Relaxed surfaces of Bi4Cu4Se9 (Pnma)

Miller indices refer to the conventional cell with roughly a = 33.0 Å, b = 4.1 Å, c = 12.3 Å. A slab's termination, or an adsorbate's site, needn't be the most stable one. Unless it was free, the lattice is the bulk crystal's, which may come from another functional.

A (102) slab (32 Bi, 32 Cu and 72 Se atoms), relaxed in r2SCAN+rVV10 with the first 56 atoms held:
136
Lattice="4.0801 0 0 0 66.3377 0 0 0 26.7266" pbc="T T F"
Cu 1.02 0.825 11.293
Se 3.06 22.962 11.343
Bi 1.02 20.888 11.54
Se 3.06 55.807 11.488
Se 3.06 18.587 11.613
Se 3.06 35.572 11.564
Se 1.02 44.627 11.622
Se 3.06 26.763 11.827
Se 3.06 52.197 11.783
Se 3.06 2.053 11.882
Bi 1.02 33.671 12.025
Se 3.06 47.895 11.999
Bi 1.02 50.258 12.04
Se 1.02 58.98 12.005
Se 1.02 64.928 12.133
Se 3.06 7.96 12.276
Se 3.06 11.927 12.403
Cu 1.02 61.328 12.355
Cu 1.02 30.108 12.515
Se 1.02 15.267 12.631
Cu 1.02 17.655 12.606
Bi 1.02 38.294 12.58
Cu 3.06 45.167 12.729
Se 3.06 31.483 12.917
Cu 1.02 46.76 12.871
Cu 3.06 24.701 13.001
Cu 3.06 28.675 13.223
Se 1.02 40.973 13.174
Cu 1.02 7.856 13.503
Se 3.06 61.896 13.553
Cu 1.02 11.831 13.725
Se 1.02 5.049 13.809
Cu 3.06 56.11 13.855
Cu 1.02 57.702 13.998
Cu 3.06 18.876 14.121
Se 3.06 21.264 14.096
Bi 3.06 64.575 14.147
Cu 3.06 6.423 14.212
Se 1.02 24.604 14.324
Cu 3.06 41.541 14.372
Se 1.02 28.572 14.45
Se 3.06 37.942 14.593
Bi 3.06 2.861 14.701
Se 3.06 43.889 14.722
Bi 3.06 52.611 14.686
Se 1.02 54.974 14.727
Se 1.02 34.478 14.844
Se 1.02 9.768 14.9
Se 1.02 50.672 14.943
Se 1.02 17.944 15.114
Se 3.06 58.242 15.105
Se 1.02 0.96 15.162
Bi 3.06 15.643 15.187
Se 1.02 47.062 15.238
Se 1.02 13.57 15.383
Cu 3.06 35.706 15.433
Se 3.06 27.625 7.762
Se 1.02 36.904 7.827
Cu 3.06 61.168 7.751
Se 3.06 53.435 7.93
Se 3.06 9.938 8.373
Se 1.02 56.887 8.374
Se 1.02 60.706 8.444
Cu 3.06 21.682 8.528
Cu 1.02 23.04 8.525
Se 3.06 3.581 8.567
Bi 3.06 30.188 8.62
Se 1.02 0.116 8.729
Se 1.02 16.214 8.743
Se 1.02 20.513 8.683
Cu 3.06 37.752 8.684
Bi 3.06 17.988 8.842
Bi 3.06 34.935 8.797
Se 1.02 41.427 8.831
Cu 1.02 43.651 8.781
Se 3.06 24.087 8.992
Cu 3.06 7.849 9.128
Se 1.02 50.109 9.084
Se 1.02 12.888 9.198
Se 1.02 32.864 9.166
Bi 3.06 47.955 9.295
Cu 3.06 51.528 9.254
Cu 3.06 1.329 9.413
Se 1.02 45.806 9.374
Bi 1.02 54.48 9.576
Bi 1.02 26.716 9.749
Bi 3.06 64.668 9.97
Bi 3.06 58.106 10.122
Se 1.02 62.435 10.207
Bi 1.02 10.416 10.262
Se 1.02 29.431 10.329
Bi 1.02 3.968 10.512
Se 3.06 6.171 10.586
Se 3.06 38.972 10.672
Bi 3.06 14.105 10.808
Bi 3.06 41.688 10.804
Bi 1.02 22.427 15.919
Bi 1.02 61.182 15.922
Se 1.02 30.361 16.14
Se 1.02 63.897 16.054
Bi 3.06 32.563 16.215
Se 3.06 7.1 16.398
Bi 3.06 26.115 16.465
Se 3.06 40.434 16.519
Bi 1.02 44.763 16.605
Bi 1.02 38.201 16.757
Bi 3.06 9.815 16.978
Bi 3.06 48.389 17.151
Cu 1.02 35.202 17.313
Bi 1.02 54.914 17.431
Se 3.06 57.063 17.353
Se 3.06 23.643 17.529
Cu 1.02 51.341 17.473
Se 3.06 3.668 17.561
Cu 1.02 28.682 17.598
Se 3.06 52.76 17.643
Se 1.02 12.444 17.734
Bi 1.02 1.596 17.93
Bi 1.02 18.543 17.884
Cu 3.06 59.218 17.946
Se 3.06 61.442 17.896
Se 3.06 16.019 18.044
Se 3.06 20.317 17.984
Se 3.06 36.416 17.997
Cu 1.02 65.117 18.042
Bi 1.02 6.343 18.106
Cu 3.06 13.492 18.202
Cu 1.02 14.85 18.199
Se 1.02 32.95 18.159
Se 3.06 42.163 18.282
Se 1.02 26.593 18.354
Se 3.06 45.982 18.353
Se 1.02 49.434 18.796
Se 3.06 65.965 18.899
Se 1.02 8.906 18.964
Cu 1.02 41.701 18.976

A (102) slab (48 Bi, 48 Cu and 108 Se atoms), relaxed in r2SCAN+rVV10 with the first 48 atoms held:
204
Lattice="4.0801 0 0 0 66.3377 0 0 0 32.72" pbc="T T F"
Se 1.02 24.604 14.324
Cu 3.06 41.541 14.372
Se 1.02 28.572 14.45
Se 3.06 37.942 14.593
Bi 3.06 2.861 14.701
Se 3.06 43.889 14.722
Bi 3.06 52.611 14.686
Se 1.02 54.974 14.727
Se 1.02 34.478 14.844
Se 1.02 9.768 14.9
Se 1.02 50.672 14.943
Se 1.02 17.944 15.114
Se 3.06 58.242 15.105
Se 1.02 0.96 15.162
Bi 3.06 15.643 15.187
Se 1.02 47.062 15.238
Se 1.02 13.57 15.383
Cu 3.06 35.706 15.433
Bi 3.06 32.306 15.607
Bi 1.02 22.321 15.846
Bi 1.02 61.128 15.868
Bi 3.06 26.157 16.205
Se 1.02 30.302 16.173
Se 1.02 63.825 16.192
Se 3.06 6.996 16.528
Se 3.06 40.519 16.547
Bi 1.02 44.665 16.515
Bi 3.06 9.693 16.852
Bi 3.06 48.5 16.874
Bi 1.02 38.515 17.113
Cu 1.02 35.115 17.287
Se 3.06 57.251 17.337
Se 3.06 23.759 17.482
Bi 1.02 55.178 17.533
Se 3.06 3.524 17.558
Se 1.02 12.579 17.615
Se 3.06 52.877 17.606
Se 3.06 20.149 17.777
Se 3.06 61.053 17.82
Se 3.06 36.343 17.876
Bi 1.02 1.623 18.019
Se 3.06 15.847 17.993
Bi 1.02 18.21 18.034
Se 1.02 26.932 17.998
Se 1.02 32.88 18.127
Cu 1.02 29.28 18.348
Se 3.06 42.249 18.27
Se 3.06 46.217 18.396
Se 3.06 24.441 7.422
Se 3.06 27.717 7.743
Se 1.02 36.898 7.773
Cu 3.06 61.211 7.779
Se 3.06 53.483 7.871
Cu 1.02 23.544 8.082
Se 3.06 10.002 8.34
Se 1.02 56.957 8.372
Se 1.02 60.755 8.48
Se 3.06 3.669 8.558
Cu 3.06 22.319 8.632
Bi 3.06 34.903 8.61
Se 1.02 0.15 8.67
Cu 3.06 37.709 8.674
Se 1.02 41.521 8.712
Cu 1.02 43.747 8.709
Se 1.02 16.509 8.783
Se 1.02 21.035 8.815
Bi 3.06 30.183 8.815
Bi 3.06 18.297 8.918
Se 1.02 50.167 9.022
Cu 3.06 7.953 9.214
Se 1.02 13.074 9.208
Se 1.02 32.862 9.192
Cu 3.06 51.633 9.283
Cu 3.06 1.395 9.361
Se 1.02 45.877 9.392
Bi 3.06 48.115 9.358
Bi 1.02 26.487 9.494
Bi 1.02 54.525 9.529
Bi 3.06 64.733 10.034
Bi 1.02 10.59 10.194
Bi 3.06 58.105 10.17
Se 1.02 62.509 10.221
Se 1.02 29.278 10.445
Bi 1.02 3.962 10.502
Se 3.06 6.238 10.64
Se 3.06 39.005 10.613
Bi 3.06 41.686 10.67
Bi 3.06 14.253 10.906
Cu 1.02 0.934 11.037
Se 3.06 23.187 11.133
Se 3.06 35.528 11.336
Se 3.06 55.778 11.502
Se 3.06 18.8 11.636
Bi 1.02 21.344 11.63
Se 3.06 26.681 11.635
Se 1.02 44.771 11.597
Se 3.06 52.24 11.685
Se 3.06 1.996 11.907
Bi 1.02 33.608 11.943
Se 1.02 59.044 12.04
Se 3.06 47.99 12.071
Bi 1.02 50.355 12.096
Se 1.02 65.027 12.153
Cu 1.02 61.371 12.331
Se 3.06 7.937 12.395
Se 3.06 11.942 12.374
Cu 1.02 17.763 12.525
Cu 1.02 30.117 12.626
Bi 1.02 38.337 12.611
Se 1.02 15.393 12.718
Cu 3.06 45.127 12.733
Se 3.06 31.513 12.912
Cu 1.02 46.789 12.909
Cu 3.06 24.699 12.987
Se 1.02 41.021 13.125
Cu 3.06 28.429 13.191
Cu 1.02 7.651 13.631
Se 3.06 61.944 13.57
Cu 1.02 11.84 13.673
Se 1.02 4.993 13.799
Cu 3.06 56.14 13.832
Cu 1.02 57.713 13.966
Cu 3.06 6.25 14.235
Se 3.06 21.253 14.189
Cu 3.06 18.9 14.252
Bi 3.06 64.589 14.305
Bi 1.02 6.232 18.415
Se 1.02 49.568 18.531
Cu 1.02 51.921 18.468
Cu 1.02 64.571 18.485
Cu 3.06 13.108 18.754
Cu 1.02 14.681 18.888
Se 3.06 65.828 18.921
Cu 3.06 58.981 19.047
Se 1.02 8.877 19.15
Cu 3.06 63.17 19.089
Cu 1.02 42.392 19.529
Se 3.06 29.8 19.595
Cu 1.02 46.122 19.733
Cu 3.06 24.032 19.811
Se 1.02 39.308 19.808
Cu 1.02 25.694 19.987
Se 3.06 55.428 20.002
Bi 3.06 32.484 20.109
Cu 3.06 40.704 20.094
Cu 3.06 53.058 20.195
Se 1.02 58.879 20.346
Se 1.02 62.884 20.325
Cu 3.06 9.45 20.389
Se 3.06 5.794 20.567
Bi 3.06 20.466 20.624
Se 1.02 22.831 20.649
Se 3.06 11.777 20.68
Se 1.02 2.488 20.813
Bi 3.06 37.213 20.777
Se 1.02 18.581 21.035
Se 3.06 26.05 21.123
Se 1.02 44.14 21.085
Bi 3.06 49.477 21.09
Se 1.02 52.021 21.084
Se 1.02 15.043 21.218
Se 1.02 35.293 21.384
Se 1.02 47.634 21.586
Cu 3.06 3.549 21.683
Bi 1.02 56.568 21.814
Bi 1.02 29.135 22.05
Se 1.02 31.816 22.107
Se 1.02 64.583 22.08
Bi 3.06 0.521 22.218
Se 3.06 41.544 22.275
Se 3.06 8.312 22.499
Bi 3.06 60.231 22.526
Bi 1.02 12.716 22.55
Bi 1.02 6.088 22.686
Bi 3.06 16.296 23.191
Bi 3.06 44.334 23.226
Se 3.06 24.944 23.328
Cu 1.02 3.089 23.359
Cu 1.02 19.189 23.437
Bi 1.02 22.706 23.362
Se 3.06 37.959 23.528
Se 3.06 57.747 23.512
Cu 1.02 62.869 23.506
Se 3.06 20.655 23.698
Bi 1.02 52.524 23.802
Bi 1.02 40.639 23.905
Se 3.06 49.786 23.905
Se 3.06 54.312 23.937
Se 3.06 4.333 24.05
Cu 3.06 27.074 24.011
Se 3.06 29.3 24.008
Cu 1.02 33.113 24.046
Bi 1.02 35.918 24.11
Cu 1.02 48.502 24.088
Se 1.02 0.815 24.162
Se 3.06 10.067 24.24
Se 3.06 13.865 24.348
Se 1.02 60.819 24.38
Cu 3.06 47.277 24.638
Se 1.02 17.338 24.848
Cu 1.02 9.61 24.941
Se 3.06 33.923 24.946
Se 1.02 43.104 24.977
Se 1.02 46.38 25.298

A (102) slab (32 Bi, 32 Cu and 72 Se atoms), relaxed in r2SCAN+rVV10 with the first 58 atoms held:
136
Lattice="4.0801 0 0 0 66.3377 0 0 0 26.7827" pbc="T T F"
Cu 1.02 25.654 11.029
Se 3.06 55.554 11.127
Bi 3.06 32.527 11.178
Cu 3.06 40.713 11.243
Cu 3.06 53.166 11.152
Cu 3.06 9.493 11.403
Se 1.02 58.894 11.355
Se 1.02 62.861 11.482
Se 3.06 5.894 11.625
Bi 3.06 20.563 11.718
Bi 3.06 37.15 11.733
Se 3.06 11.841 11.753
Se 1.02 22.926 11.758
Se 1.02 2.43 11.876
Se 1.02 44.058 11.931
Se 1.02 18.624 11.975
Se 3.06 26.194 12.136
Se 1.02 52.234 12.145
Se 1.02 35.25 12.194
Bi 3.06 49.933 12.218
Se 1.02 15.014 12.27
Se 1.02 47.859 12.415
Cu 3.06 3.658 12.465
Bi 3.06 0.258 12.639
Bi 1.02 29.08 12.9
Bi 1.02 56.61 12.877
Se 1.02 31.777 13.223
Bi 3.06 60.446 13.237
Se 1.02 64.592 13.205
Bi 1.02 12.617 13.546
Se 3.06 8.471 13.578
Se 3.06 41.286 13.559
Bi 3.06 16.452 13.905
Bi 3.06 43.983 13.883
Bi 1.02 6.467 14.144
Cu 1.02 3.067 14.318
Se 3.06 25.203 14.368
Se 3.06 58.049 14.513
Se 3.06 20.829 14.638
Bi 1.02 23.13 14.564
Se 3.06 37.813 14.589
Se 1.02 46.869 14.647
Se 3.06 54.439 14.808
Se 3.06 4.295 14.907
Se 3.06 29.005 14.851
Se 3.06 50.137 15.024
Se 1.02 61.222 15.029
Bi 1.02 35.912 15.05
Bi 1.02 52.5 15.065
Se 1.02 0.832 15.158
Se 3.06 10.201 15.301
Se 3.06 14.169 15.427
Cu 1.02 63.57 15.379
Cu 1.02 32.35 15.54
Cu 1.02 19.897 15.631
Bi 1.02 40.536 15.604
Se 1.02 17.509 15.656
Cu 3.06 47.409 15.753
Bi 3.06 25.762 7.462
Se 1.02 63.387 7.527
Se 3.06 40.373 7.639
Se 3.06 57.417 7.863
Se 3.06 62.204 8.085
Bi 3.06 48.498 8.2
Se 1.02 12.596 8.284
Se 3.06 3.608 8.359
Bi 1.02 38.457 8.383
Se 3.06 23.494 8.567
Se 3.06 53.148 8.579
Bi 3.06 10.685 8.67
Se 3.06 19.917 8.843
Bi 1.02 55.72 8.808
Se 3.06 36.243 8.943
Se 3.06 15.658 8.952
Se 1.02 26.91 8.994
Bi 1.02 1.9 9.054
Bi 1.02 18.006 9.241
Se 1.02 32.685 9.227
Se 3.06 42.141 9.286
Cu 1.02 35.005 9.47
Se 3.06 46.244 9.489
Se 1.02 49.877 9.466
Cu 1.02 52.343 9.556
Cu 1.02 64.601 9.566
Bi 1.02 6.165 9.736
Cu 3.06 13.28 9.734
Cu 1.02 29.11 9.75
Cu 1.02 14.813 9.886
Se 3.06 65.885 9.99
Cu 3.06 58.126 10.121
Se 1.02 8.815 10.196
Cu 3.06 63.027 10.277
Cu 1.02 42.207 10.474
Se 3.06 29.822 10.596
Cu 3.06 24.072 10.846
Cu 1.02 46.13 10.753
Se 1.02 39.334 10.942
Se 3.06 33.729 15.84
Cu 1.02 48.99 15.936
Cu 3.06 26.933 16.03
Se 1.02 43.241 16.187
Cu 3.06 30.855 16.309
Cu 1.02 10.036 16.506
Se 3.06 64.248 16.587
Cu 1.02 14.936 16.662
Se 1.02 7.178 16.793
Cu 3.06 58.25 16.897
Bi 3.06 0.56 17.047
Cu 3.06 43.952 17.032
Cu 1.02 59.783 17.049
Cu 3.06 8.462 17.217
Cu 3.06 20.72 17.227
Se 3.06 23.186 17.317
Se 1.02 26.819 17.294
Cu 3.06 38.058 17.312
Se 1.02 30.922 17.497
Bi 3.06 55.056 17.542
Se 3.06 40.378 17.556
Bi 3.06 4.825 17.728
Se 1.02 36.819 17.839
Se 3.06 46.153 17.789
Se 1.02 57.405 17.831
Se 1.02 53.145 17.94
Bi 3.06 17.343 17.975
Bi 1.02 62.378 18.113
Se 1.02 19.915 18.204
Se 1.02 49.569 18.216
Se 1.02 3.117 18.424
Bi 3.06 34.606 18.4
Se 3.06 60.467 18.499
Bi 1.02 24.564 18.583
Se 1.02 10.859 18.698
Se 1.02 15.645 18.919
Se 1.02 32.69 19.144
Se 3.06 9.676 19.256
Bi 1.02 47.3 19.321

A (102) slab (32 Bi, 32 Cu and 72 Se atoms), relaxed in r2SCAN+rVV10 with the first 58 atoms held:
136
Lattice="4.0801 0 0 0 66.3377 0 0 0 26.7827" pbc="T T F"
Cu 1.02 25.654 11.029
Se 3.06 55.554 11.127
Bi 3.06 32.527 11.178
Cu 3.06 40.713 11.243
Cu 3.06 53.166 11.152
Cu 3.06 9.493 11.403
Se 1.02 58.894 11.355
Se 1.02 62.861 11.482
Se 3.06 5.894 11.625
Bi 3.06 20.563 11.718
Bi 3.06 37.15 11.733
Se 3.06 11.841 11.753
Se 1.02 22.926 11.758
Se 1.02 2.43 11.876
Se 1.02 44.058 11.931
Se 1.02 18.624 11.975
Se 3.06 26.194 12.136
Se 1.02 52.234 12.145
Se 1.02 35.25 12.194
Bi 3.06 49.933 12.218
Se 1.02 15.014 12.27
Se 1.02 47.859 12.415
Cu 3.06 3.658 12.465
Bi 3.06 0.258 12.639
Bi 1.02 29.08 12.9
Bi 1.02 56.61 12.877
Se 1.02 31.777 13.223
Bi 3.06 60.446 13.237
Se 1.02 64.592 13.205
Bi 1.02 12.617 13.546
Se 3.06 8.471 13.578
Se 3.06 41.286 13.559
Bi 3.06 16.452 13.905
Bi 3.06 43.983 13.883
Bi 1.02 6.467 14.144
Cu 1.02 3.067 14.318
Se 3.06 25.203 14.368
Se 3.06 58.049 14.513
Se 3.06 20.829 14.638
Bi 1.02 23.13 14.564
Se 3.06 37.813 14.589
Se 1.02 46.869 14.647
Se 3.06 54.439 14.808
Se 3.06 4.295 14.907
Se 3.06 29.005 14.851
Se 3.06 50.137 15.024
Se 1.02 61.222 15.029
Bi 1.02 35.912 15.05
Bi 1.02 52.5 15.065
Se 1.02 0.832 15.158
Se 3.06 10.201 15.301
Se 3.06 14.169 15.427
Cu 1.02 63.57 15.379
Cu 1.02 32.35 15.54
Cu 1.02 19.897 15.631
Bi 1.02 40.536 15.604
Se 1.02 17.509 15.656
Cu 3.06 47.409 15.753
Bi 3.06 25.762 7.459
Se 1.02 63.354 7.538
Se 3.06 40.374 7.641
Se 3.06 57.414 7.868
Se 3.06 62.102 8.123
Bi 3.06 48.505 8.198
Se 3.06 3.611 8.336
Se 1.02 12.584 8.278
Bi 1.02 38.457 8.383
Se 3.06 23.494 8.566
Se 3.06 53.16 8.579
Bi 3.06 10.67 8.658
Se 3.06 19.911 8.84
Bi 1.02 55.706 8.809
Se 3.06 15.642 8.946
Se 3.06 36.244 8.94
Bi 1.02 1.903 9.036
Se 1.02 26.906 8.992
Bi 1.02 18.004 9.241
Se 1.02 32.693 9.227
Se 3.06 42.142 9.288
Cu 1.02 35.013 9.464
Se 3.06 46.249 9.487
Se 1.02 49.876 9.471
Cu 1.02 52.336 9.552
Cu 1.02 64.59 9.57
Bi 1.02 6.149 9.738
Cu 3.06 13.271 9.728
Cu 1.02 29.106 9.751
Cu 1.02 14.809 9.888
Se 3.06 65.889 9.98
Cu 3.06 58.139 10.121
Se 1.02 8.81 10.202
Cu 3.06 62.993 10.283
Cu 1.02 42.205 10.477
Se 3.06 29.824 10.595
Cu 3.06 24.072 10.846
Cu 1.02 46.131 10.751
Se 1.02 39.333 10.942
Se 3.06 33.73 15.84
Cu 1.02 48.991 15.936
Cu 3.06 26.932 16.032
Se 1.02 43.239 16.188
Cu 3.06 30.858 16.306
Cu 1.02 10.07 16.5
Se 3.06 64.253 16.581
Cu 1.02 14.924 16.662
Se 1.02 7.174 16.803
Cu 3.06 58.253 16.895
Bi 3.06 0.576 17.045
Cu 3.06 43.957 17.031
Cu 1.02 59.792 17.055
Cu 3.06 8.473 17.212
Cu 3.06 20.727 17.231
Se 3.06 23.187 17.311
Se 1.02 26.814 17.296
Cu 3.06 38.05 17.319
Se 1.02 30.921 17.495
Bi 3.06 55.059 17.542
Se 3.06 40.37 17.556
Bi 3.06 4.822 17.747
Se 1.02 36.819 17.843
Se 3.06 46.157 17.791
Se 1.02 57.421 17.837
Se 1.02 53.152 17.943
Bi 3.06 17.356 17.974
Bi 1.02 62.393 18.124
Se 1.02 19.902 18.203
Se 1.02 49.569 18.217
Se 1.02 3.114 18.447
Bi 3.06 34.605 18.4
Se 3.06 60.479 18.505
Bi 1.02 24.557 18.584
Se 1.02 10.961 18.66
Se 1.02 15.649 18.914
Se 1.02 32.689 19.142
Se 3.06 9.709 19.245
Bi 1.02 47.301 19.324

A (302) slab (32 Bi, 32 Cu and 72 Se atoms), relaxed in r2SCAN+rVV10 with the first 53 atoms held:
136
Lattice="4.0801 0 0 0 74.7687 0 0 0 24.9328" pbc="T T F"
Cu 1.02 18.581 10.669
Bi 1.02 65.189 10.688
Se 3.06 33.707 10.773
Se 3.06 48.25 10.833
Se 3.06 54.24 10.758
Cu 1.02 72.583 10.826
Se 3.06 10.524 10.929
Cu 3.06 17.027 11.044
Se 1.02 41.982 11.158
Se 1.02 70.246 11.247
Cu 3.06 43.334 11.322
Se 1.02 22.952 11.377
Se 1.02 60.808 11.397
Bi 3.06 1.464 11.483
Se 3.06 29.951 11.534
Cu 3.06 35.966 11.483
Se 1.02 4.368 11.571
Se 3.06 67.076 11.776
Se 3.06 73.505 11.779
Se 3.06 50.441 11.911
Bi 1.02 46.533 12.012
Cu 1.02 54.573 12.042
Bi 3.06 58.652 12.204
Bi 1.02 28.05 12.385
Cu 3.06 32.13 12.548
Bi 3.06 40.169 12.577
Se 1.02 36.261 12.679
Se 1.02 13.197 12.811
Se 1.02 19.627 12.814
Se 3.06 7.565 13.018
Bi 1.02 10.469 13.107
Cu 1.02 50.737 13.106
Se 1.02 56.751 13.055
Se 3.06 25.894 13.193
Se 3.06 63.75 13.212
Se 3.06 16.456 13.342
Cu 1.02 43.369 13.267
Se 3.06 44.72 13.432
Cu 1.02 69.675 13.545
Se 1.02 1.409 13.66
Cu 3.06 14.12 13.764
Se 1.02 32.462 13.831
Se 1.02 38.452 13.756
Se 1.02 52.995 13.816
Bi 3.06 21.514 13.902
Cu 3.06 68.121 13.921
Bi 1.02 5.912 14.064
Bi 1.02 61.996 14.078
Cu 3.06 49.606 14.237
Bi 1.02 73.52 14.218
Se 1.02 48.176 14.296
Cu 1.02 25.33 14.432
Se 3.06 70.541 14.42
Se 1.02 54.205 7.446
Se 3.06 41.948 7.519
Se 1.02 47.707 7.525
Se 1.02 70.417 7.582
Bi 3.06 74.457 7.648
Se 3.06 50.933 7.782
Se 3.06 4.316 7.883
Se 3.06 23.213 7.94
Bi 1.02 45.145 7.912
Se 3.06 59.786 7.976
Se 1.02 11.849 8.136
Se 1.02 15.312 8.228
Se 1.02 36.108 8.276
Cu 1.02 3.394 8.372
Cu 3.06 48.643 8.443
Cu 3.06 65.612 8.399
Se 1.02 66.82 8.392
Se 1.02 72.584 8.443
Bi 3.06 55.845 8.625
Se 1.02 7.627 8.708
Bi 1.02 40.566 8.685
Cu 1.02 29.258 8.848
Bi 1.02 33.641 8.85
Se 1.02 1.152 9.032
Bi 1.02 21.374 9.019
Se 3.06 30.372 9.008
Cu 1.02 59.496 9.037
Cu 3.06 27.924 9.114
Bi 1.02 52.129 9.239
Bi 3.06 13.355 9.349
Cu 1.02 9.907 9.372
Se 3.06 19.289 9.449
Se 3.06 63.512 9.412
Cu 3.06 8.542 9.622
Se 1.02 26.848 9.671
Bi 3.06 69.01 9.716
Se 3.06 45.125 9.786
Cu 3.06 61.133 9.911
Bi 3.06 5.798 10.197
Se 1.02 57.419 10.228
Bi 3.06 24.579 10.276
Cu 1.02 37.161 10.376
Se 3.06 38.603 10.379
Se 1.02 16.05 10.48
Se 3.06 29.213 14.453
Se 1.02 41.581 14.81
Se 3.06 59.679 14.93
Se 1.02 67.306 14.874
Bi 1.02 17.529 15.006
Cu 1.02 58.423 15.208
Cu 1.02 3.19 15.28
Bi 3.06 34.635 15.342
Cu 3.06 26.991 15.425
Se 3.06 10.676 15.642
Cu 3.06 1.754 15.675
Cu 3.06 8.303 15.697
Bi 3.06 53.173 15.713
Bi 3.06 46.145 15.905
Bi 3.06 65.07 15.94
Se 3.06 4.076 16.008
Se 1.02 23.549 15.978
Bi 1.02 30.898 15.98
Cu 3.06 57.273 15.969
Se 3.06 74.239 16.026
Se 3.06 14.041 16.141
Cu 1.02 21.216 16.085
Se 3.06 20.02 16.209
Cu 1.02 38.106 16.155
Se 1.02 56.219 16.175
Se 3.06 50.674 16.33
Se 1.02 7.505 16.422
Bi 3.06 41.603 16.674
Se 1.02 27.159 16.826
Se 1.02 35.803 16.805
Se 1.02 63.427 16.806
Se 3.06 70.221 16.801
Bi 1.02 12.14 16.959
Se 3.06 16.274 16.99
Se 3.06 32.533 17.138
Se 3.06 39.03 17.077
Se 1.02 44.754 17.072
Bi 3.06 25.071 17.314
Bi 1.02 68.09 17.372

A (302) slab (32 Bi, 32 Cu and 72 Se atoms), relaxed in r2SCAN+rVV10 with the first 53 atoms held:
136
Lattice="4.0801 0 0 0 74.7687 0 0 0 24.9328" pbc="T T F"
Cu 1.02 18.581 10.669
Bi 1.02 65.189 10.688
Se 3.06 33.707 10.773
Se 3.06 48.25 10.833
Se 3.06 54.24 10.758
Cu 1.02 72.583 10.826
Se 3.06 10.524 10.929
Cu 3.06 17.027 11.044
Se 1.02 41.982 11.158
Se 1.02 70.246 11.247
Cu 3.06 43.334 11.322
Se 1.02 22.952 11.377
Se 1.02 60.808 11.397
Bi 3.06 1.464 11.483
Se 3.06 29.951 11.534
Cu 3.06 35.966 11.483
Se 1.02 4.368 11.571
Se 3.06 67.076 11.776
Se 3.06 73.505 11.779
Se 3.06 50.441 11.911
Bi 1.02 46.533 12.012
Cu 1.02 54.573 12.042
Bi 3.06 58.652 12.204
Bi 1.02 28.05 12.385
Cu 3.06 32.13 12.548
Bi 3.06 40.169 12.577
Se 1.02 36.261 12.679
Se 1.02 13.197 12.811
Se 1.02 19.627 12.814
Se 3.06 7.565 13.018
Bi 1.02 10.469 13.107
Cu 1.02 50.737 13.106
Se 1.02 56.751 13.055
Se 3.06 25.894 13.193
Se 3.06 63.75 13.212
Se 3.06 16.456 13.342
Cu 1.02 43.369 13.267
Se 3.06 44.72 13.432
Cu 1.02 69.675 13.545
Se 1.02 1.409 13.66
Cu 3.06 14.12 13.764
Se 1.02 32.462 13.831
Se 1.02 38.452 13.756
Se 1.02 52.995 13.816
Bi 3.06 21.514 13.902
Cu 3.06 68.121 13.921
Bi 1.02 5.912 14.064
Bi 1.02 61.996 14.078
Cu 3.06 49.606 14.237
Bi 1.02 73.52 14.218
Se 1.02 48.176 14.296
Cu 1.02 25.33 14.432
Se 3.06 70.541 14.42
Se 3.06 41.948 7.513
Se 1.02 47.713 7.524
Se 1.02 54.229 7.458
Se 1.02 70.411 7.587
Bi 3.06 74.456 7.653
Se 3.06 50.941 7.78
Se 3.06 4.313 7.9
Se 3.06 23.199 7.946
Bi 1.02 45.148 7.911
Se 3.06 59.807 7.975
Se 1.02 11.853 8.115
Se 1.02 15.315 8.233
Se 1.02 36.107 8.276
Cu 1.02 3.401 8.397
Cu 3.06 48.649 8.441
Cu 3.06 65.623 8.397
Se 1.02 66.825 8.394
Se 1.02 72.581 8.442
Bi 3.06 55.863 8.639
Se 1.02 7.624 8.717
Bi 1.02 40.568 8.682
Cu 1.02 29.262 8.845
Bi 1.02 33.637 8.85
Se 1.02 1.153 9.035
Bi 1.02 21.366 9.026
Se 3.06 30.374 8.997
Cu 1.02 59.504 9.033
Cu 3.06 27.929 9.116
Bi 1.02 52.132 9.239
Cu 1.02 9.91 9.346
Bi 3.06 13.352 9.337
Se 3.06 19.275 9.446
Se 3.06 63.521 9.421
Cu 3.06 8.547 9.624
Se 1.02 26.849 9.668
Bi 3.06 69.008 9.712
Se 3.06 45.127 9.785
Cu 3.06 61.145 9.904
Bi 3.06 5.808 10.212
Se 1.02 57.427 10.245
Bi 3.06 24.58 10.279
Cu 1.02 37.164 10.374
Se 3.06 38.602 10.377
Se 1.02 16.049 10.487
Se 3.06 29.22 14.448
Se 1.02 41.581 14.809
Se 3.06 59.792 14.94
Se 1.02 67.304 14.879
Bi 1.02 17.534 15.001
Cu 1.02 3.182 15.287
Bi 3.06 34.636 15.343
Cu 3.06 27.009 15.429
Cu 1.02 58.663 15.404
Se 3.06 10.674 15.634
Cu 3.06 1.745 15.688
Bi 3.06 53.128 15.727
Cu 3.06 8.312 15.773
Se 1.02 56.271 15.784
Cu 3.06 57.366 15.82
Bi 3.06 46.151 15.902
Bi 3.06 65.055 15.937
Se 3.06 4.065 16.016
Se 1.02 23.533 15.968
Bi 1.02 30.899 15.982
Se 3.06 74.227 16.03
Se 3.06 14.037 16.139
Cu 1.02 21.197 16.074
Se 3.06 20.007 16.208
Cu 1.02 38.106 16.156
Se 3.06 50.651 16.343
Se 1.02 7.486 16.433
Bi 3.06 41.602 16.673
Se 1.02 27.176 16.842
Se 1.02 35.803 16.805
Se 1.02 63.412 16.803
Se 3.06 70.205 16.807
Bi 1.02 12.139 16.958
Se 3.06 16.267 16.99
Se 3.06 32.533 17.139
Se 3.06 39.03 17.079
Se 1.02 44.764 17.075
Bi 3.06 25.076 17.279
Bi 1.02 68.108 17.373
